Relaxed point defects in Ti6Mg21O26 (Fm-3m)

Each is one defect in a periodic cell, named by the atoms that it adds and removes. Nearby atoms may have rearranged, and its site needn't be the most stable one. Unless it was free, the lattice is the bulk crystal's, which may come from another functional.

One O vacancy (Mg42O51Ti12), relaxed in r2SCAN:
105
Lattice="-6.3254 -6.3254 0 6.3254 -6.3254 0 0 0 12.6507" pbc="T T T"
Ti 0 -10.742 0.006
O -4.199 -8.446 0.003
O 4.199 -8.446 0.003
Ti -4.432 -6.305 0.018
O -2.091 -6.319 0.002
O 2.091 -6.319 0.002
Ti 4.432 -6.305 0.018
O 0 -4.233 0
Ti 0 -1.881 0.01
Ti 0 -12.645 1.907
O -2.113 -8.435 2.11
Mg 0 -8.407 2.085
O 2.113 -8.435 2.11
O -4.189 -6.357 2.146
O 4.189 -6.357 2.146
Mg -2.089 -6.328 2.093
O 0 -6.326 2.086
Mg 2.089 -6.328 2.093
Mg -4.219 -4.219 2.109
O -2.119 -4.22 2.11
Mg 0 -4.241 2.09
O 2.119 -4.22 2.11
Mg 4.219 -4.219 2.109
O 0 -2.153 2.133
Mg -2.119 -2.128 2.125
Mg 2.119 -2.128 2.125
Mg 0 -10.57 4.249
Mg -2.116 -8.451 4.206
O 0 -8.46 4.196
Mg 2.116 -8.451 4.206
Mg -4.235 -6.332 4.241
O -2.131 -6.329 4.196
O 2.131 -6.329 4.196
Mg 4.235 -6.332 4.241
O -4.21 -4.22 4.223
Mg -2.12 -4.212 4.209
O 0 -4.198 4.194
Mg 2.12 -4.212 4.209
O 4.21 -4.22 4.223
O -2.112 -2.12 4.22
Mg 0 -2.098 4.239
O 2.112 -2.12 4.22
O 0 -0.017 4.244
Ti 0 -6.327 4.438
O 0 -10.567 6.328
O -2.132 -8.459 6.328
O 2.132 -8.459 6.328
Ti 0 -8.216 6.329
O -4.238 -6.328 6.329
Ti -1.89 -6.326 6.328
Ti 1.89 -6.326 6.328
O 4.238 -6.328 6.329
Ti 0 -4.436 6.328
Mg -4.234 -4.238 6.329
O -2.131 -4.194 6.329
O 2.131 -4.194 6.329
Mg 4.234 -4.238 6.329
Mg -2.089 -2.091 6.328
O 0 -2.091 6.33
Mg 2.089 -2.091 6.328
Mg 0 -0.005 6.33
Ti 0 -6.323 8.217
O 0 -12.649 8.418
Mg 0 -10.559 8.413
O -4.216 -8.433 8.441
Mg -2.12 -8.44 8.444
Mg 2.12 -8.44 8.444
O 4.216 -8.433 8.441
Mg -4.237 -6.323 8.417
Mg 4.237 -6.323 8.417
O -4.211 -4.211 8.436
Mg -2.116 -4.204 8.445
Mg 2.116 -4.204 8.445
O 4.211 -4.211 8.436
Mg 0 -2.085 8.418
O 0 -8.455 8.458
O -2.134 -6.322 8.46
O 2.134 -6.322 8.46
O 0 -4.188 8.461
Mg -2.119 -10.523 10.526
O 0 -10.514 10.501
Mg 2.119 -10.523 10.526
Mg -4.207 -8.435 10.536
O -2.114 -8.427 10.536
O 2.114 -8.427 10.536
Mg 4.207 -8.435 10.536
O -4.197 -6.317 10.527
O 4.197 -6.317 10.527
O -2.107 -4.207 10.538
O 2.107 -4.207 10.538
O 0 -2.117 10.53
Mg 0 -8.409 10.556
Mg -2.089 -6.319 10.562
O 0 -6.319 10.563
Mg 2.089 -6.319 10.562
Mg 0 -4.23 10.562
Ti 0 -12.637 10.768
O -2.14 -10.503 12.62
O 2.14 -10.503 12.62
Mg -2.091 -8.409 12.649
O 0 -8.404 12.637
Mg 2.091 -8.409 12.649
Mg 0 -6.319 12.648
Mg -2.087 -4.229 12.648
Mg 2.087 -4.229 12.648
